Relaxed crystal structures

PbCo15(CO3)16 (R-3), relaxed in r2SCAN+U:
{"group": "R-3", "cell": {"a": 9.403, "c": 30.31}, "sites": [["Pb", "3a", 0, 0, 0], ["Co", "3b", 0, 0, 0.5], ["Co", "6c", 0, 0, 0.2489], ["Co", "9d", 0.5, 0, 0.5], ["Co", "9e", 0.5, 0, 0], ["Co", "18f", 0.0058, 0.5028, 0.2473], ["C", "6c", 0, 0, 0.1277], ["C", "6c", 0, 0, 0.3755], ["C", "18f", 0.0006, 0.4986, 0.8745], ["C", "18f", 0.0094, 0.5022, 0.3784], ["O", "18f", 0.0005, 0.1372, 0.3757], ["O", "18f", 0.0013, 0.3667, 0.6261], ["O", "18f", 0.0009, 0.6347, 0.8734], ["O", "18f", 0.0038, 0.865, 0.1279], ["O", "18f", 0.0255, 0.1857, 0.7082], ["O", "18f", 0.0268, 0.1973, 0.2091], ["O", "18f", 0.029, 0.8333, 0.4589], ["O", "18f", 0.0326, 0.8209, 0.9479]]}

Co16SiO3(CO3)15 (R32), relaxed in r2SCAN+U:
{"group": "R32", "cell": {"a": 9.397, "c": 29.712}, "sites": [["Co", "6c", 0, 0, 0.1254], ["Co", "6c", 0, 0, 0.3754], ["Co", "18f", 0.001, 0.5008, 0.1254], ["Co", "18f", 0.0084, 0.5003, 0.3754], ["Si", "3a", 0, 0, 0], ["C", "3b", 0, 0, 0.5], ["C", "6c", 0, 0, 0.249], ["C", "9d", 0.5056, 0, 0], ["C", "9e", 0.4998, 0, 0.5], ["C", "18f", 0.0005, 0.5, 0.75], ["O", "9d", 0.1659, 0, 0], ["O", "9d", 0.6421, 0, 0], ["O", "9e", 0.1368, 0, 0.5], ["O", "9e", 0.6368, 0, 0.5], ["O", "18f", 0.0014, 0.3637, 0.2491], ["O", "18f", 0.0007, 0.8636, 0.2491], ["O", "18f", 0.0297, 0.1965, 0.8334], ["O", "18f", 0.0298, 0.8322, 0.5833], ["O", "18f", 0.0301, 0.835, 0.0826], ["O", "18f", 0.036, 0.196, 0.3332]]}

CaCo15(CO3)16 (R-3), relaxed in r2SCAN+U:
{"group": "R-3", "cell": {"a": 9.382, "c": 30.016}, "sites": [["Ca", "3a", 0, 0, 0], ["Co", "3b", 0, 0, 0.5], ["Co", "6c", 0, 0, 0.2492], ["Co", "9d", 0.5, 0, 0.5], ["Co", "9e", 0.5, 0, 0], ["Co", "18f", 0.0032, 0.5013, 0.2485], ["C", "6c", 0, 0, 0.1264], ["C", "6c", 0, 0, 0.3752], ["C", "18f", 0.0003, 0.4993, 0.8747], ["C", "18f", 0.0056, 0.5007, 0.3769], ["O", "18f", 0.0002, 0.1372, 0.3753], ["O", "18f", 0.0004, 0.3651, 0.6255], ["O", "18f", 0.0006, 0.636, 0.8743], ["O", "18f", 0.0019, 0.8638, 0.1265], ["O", "18f", 0.0266, 0.1895, 0.7084], ["O", "18f", 0.028, 0.1967, 0.2086], ["O", "18f", 0.0292, 0.8333, 0.4587], ["O", "18f", 0.0302, 0.8256, 0.9528]]}

HgCo15(CO3)16 (R-3), relaxed in r2SCAN+U:
{"group": "R-3", "cell": {"a": 9.389, "c": 30.011}, "sites": [["Hg", "3a", 0, 0, 0], ["Co", "3b", 0, 0, 0.5], ["Co", "6c", 0, 0, 0.2491], ["Co", "9d", 0.5, 0, 0.5], ["Co", "9e", 0.5, 0, 0], ["Co", "18f", 0.0034, 0.5011, 0.2485], ["C", "6c", 0, 0, 0.1263], ["C", "6c", 0, 0, 0.3752], ["C", "18f", 0.0004, 0.4994, 0.8747], ["C", "18f", 0.0065, 0.5017, 0.3769], ["O", "18f", 0.0001, 0.1371, 0.3754], ["O", "18f", 0, 0.3647, 0.6256], ["O", "18f", 0.0005, 0.636, 0.8742], ["O", "18f", 0.0017, 0.8639, 0.1264], ["O", "18f", 0.0267, 0.1889, 0.7084], ["O", "18f", 0.0281, 0.1968, 0.2086], ["O", "18f", 0.0293, 0.8334, 0.4587], ["O", "18f", 0.0303, 0.8239, 0.9523]]}

ZnCo15(CO3)16 (R-3), relaxed in r2SCAN+U:
{"group": "R-3", "cell": {"a": 9.344, "c": 29.736}, "sites": [["Zn", "3a", 0, 0, 0], ["Co", "3b", 0, 0, 0.5], ["Co", "6c", 0, 0, 0.2501], ["Co", "9d", 0.5, 0, 0.5], ["Co", "9e", 0.5, 0, 0], ["Co", "18f", 0.0001, 0.5, 0.75], ["C", "6c", 0, 0, 0.1251], ["C", "6c", 0, 0, 0.375], ["C", "18f", 0, 0.5, 0.125], ["C", "18f", 0.0004, 0.5003, 0.625], ["O", "18f", 0.0001, 0.1376, 0.1251], ["O", "18f", 0, 0.1376, 0.625], ["O", "18f", 0, 0.3625, 0.875], ["O", "18f", 0.0003, 0.6378, 0.6251], ["O", "18f", 0.0293, 0.1951, 0.9582], ["O", "18f", 0.0292, 0.1958, 0.4583], ["O", "18f", 0.0291, 0.8333, 0.2084], ["O", "18f", 0.0294, 0.8331, 0.7083]]}

Co16GeO3(CO3)15 (R32), relaxed in r2SCAN+U:
{"group": "R32", "cell": {"a": 9.416, "c": 29.708}, "sites": [["Co", "6c", 0, 0, 0.1253], ["Co", "6c", 0, 0, 0.3754], ["Co", "18f", 0.0014, 0.5011, 0.1255], ["Co", "18f", 0.0114, 0.501, 0.3758], ["Ge", "3a", 0, 0, 0], ["C", "3b", 0, 0, 0.5], ["C", "6c", 0, 0, 0.2486], ["C", "9d", 0.5079, 0, 0], ["C", "9e", 0.4998, 0, 0.5], ["C", "18f", 0.0004, 0.4996, 0.75], ["O", "9d", 0.1781, 0, 0], ["O", "9d", 0.6441, 0, 0], ["O", "9e", 0.1365, 0, 0.5], ["O", "9e", 0.6365, 0, 0.5], ["O", "18f", 0.001, 0.864, 0.2487], ["O", "18f", 0.0021, 0.364, 0.2487], ["O", "18f", 0.03, 0.1967, 0.8335], ["O", "18f", 0.0301, 0.8321, 0.5833], ["O", "18f", 0.0308, 0.8358, 0.0823], ["O", "18f", 0.0387, 0.196, 0.333]]}

Co15Sn(CO3)16 (R-3), relaxed in r2SCAN+U:
{"group": "R-3", "cell": {"a": 9.393, "c": 30.24}, "sites": [["Co", "3a", 0, 0, 0], ["Co", "6c", 0, 0, 0.251], ["Co", "9d", 0.5, 0, 0.5], ["Co", "9e", 0.5, 0, 0], ["Co", "18f", 0.0049, 0.5021, 0.7477], ["Sn", "3b", 0, 0, 0.5], ["C", "6c", 0, 0, 0.1246], ["C", "6c", 0, 0, 0.3726], ["C", "18f", 0.0005, 0.4988, 0.3746], ["C", "18f", 0.0082, 0.5023, 0.8781], ["O", "18f", 0.0003, 0.1372, 0.8756], ["O", "18f", 0.0008, 0.3655, 0.1258], ["O", "18f", 0.0008, 0.6352, 0.3737], ["O", "18f", 0.0033, 0.8647, 0.6276], ["O", "18f", 0.0261, 0.1872, 0.2082], ["O", "18f", 0.0271, 0.1971, 0.709], ["O", "18f", 0.029, 0.8333, 0.9589], ["O", "18f", 0.0324, 0.8235, 0.4491]]}

CdCo15(CO3)16 (R-3), relaxed in r2SCAN+U:
{"group": "R-3", "cell": {"a": 9.379, "c": 29.922}, "sites": [["Cd", "3a", 0, 0, 0], ["Co", "3b", 0, 0, 0.5], ["Co", "6c", 0, 0, 0.2492], ["Co", "9d", 0.5, 0, 0.5], ["Co", "9e", 0.5, 0, 0], ["Co", "18f", 0.0025, 0.5009, 0.2489], ["C", "6c", 0, 0, 0.126], ["C", "6c", 0, 0, 0.3751], ["C", "18f", 0.0002, 0.4995, 0.8748], ["C", "18f", 0.005, 0.501, 0.3764], ["O", "18f", 0.0001, 0.1372, 0.3752], ["O", "18f", 0, 0.6357, 0.3746], ["O", "18f", 0.0004, 0.6364, 0.8744], ["O", "18f", 0.0012, 0.8635, 0.126], ["O", "18f", 0.0271, 0.1904, 0.7085], ["O", "18f", 0.0284, 0.1966, 0.2085], ["O", "18f", 0.0293, 0.8334, 0.4586], ["O", "18f", 0.0298, 0.8261, 0.954]]}
